Monoclinic FrAu2CuSe2 from first principles

FrAu2CuSe2 was derived from FrAu2CuS2 (C2/m; itself a constructed crystal) by replacing S by Se.

r2SCAN: meta-GGA DFT (our DFT code), gave the structure
HSE06: hybrid DFT (our DFT code), at the r2SCAN geometry
PBEsol: plane-wave DFT (our DFT code), relaxed for itself
TASK: meta-GGA DFT (VASP), at the r2SCAN geometry

Computing times, on virtual CPUs of a shared AMD EPYC server
Method | k-points | One run
r2SCAN (our DFT code) | 5×5×5 | 84 s on 1 CPU
PBEsol (our DFT code) | 5×5×5 | 65 s on 1 CPU
r2SCAN+D3(BJ) (our DFT code) | 5×5×5 | 50 s on 1 CPU
TASK (VASP) | 5×5×5 | not given
HSE06 (our DFT code) | 3×3×3 | 74 s on 1 CPU
HISS (our DFT code) | 3×3×3 | 78 s on 1 CPU
One run is the wall time to compute the 6-atom cell from scratch, at fixed geometry with those k-points, plus any analysis of its bands, orbitals and charges, which differs between methods.

TASK is a meta-GGA for band gaps, whose exchange depends strongly on the kinetic energy density, with LDA correlation.

Property | Method and value
Band gap (eV) | r2SCAN gives 1.53, HSE06 gives 2.12, PBEsol gives 1.12, TASK gives 2.38
Formation energy (eV/atom) | r2SCAN gives −0.523, PBEsol gives −0.376
Volume per atom (Å³) | r2SCAN gives 32.41, PBEsol gives 30.73
Mean static permittivity | r2SCAN gives 7.5, PBEsol gives 8.8
Bulk modulus (GPa) | PBEsol gives 15
Harmonic-mean electron mass (m_e) | r2SCAN gives 0.354, PBEsol gives 0.321
Harmonic-mean hole mass (m_e) | r2SCAN gives 0.50, PBEsol gives 0.42, TASK gives 0.58

In r2SCAN the gap is indirect; the valence edge is mainly Se p and Cu d. The machine-learned potential PET-MAD-S 1.6 has no result, as it relaxes the parent to another structure.

At 0 K, r2SCAN finds no imaginary vibration at the zone centre.

data_FrAu2CuSe2
_symmetry_space_group_name_H-M 'C2/m'
_symmetry_Int_Tables_number 12
_cell_length_a 9.229
_cell_length_b 6.535
_cell_length_c 6.483
_cell_angle_alpha 90
_cell_angle_beta 95.93
_cell_angle_gamma 90
loop_
_atom_site_label
_atom_site_fract_x
_atom_site_fract_y
_atom_site_fract_z
Se1 0.65 0 0.2398
Cu1 0 0.5 0.5
Au1 0.25 0.25 0.5
Fr1 0 0 0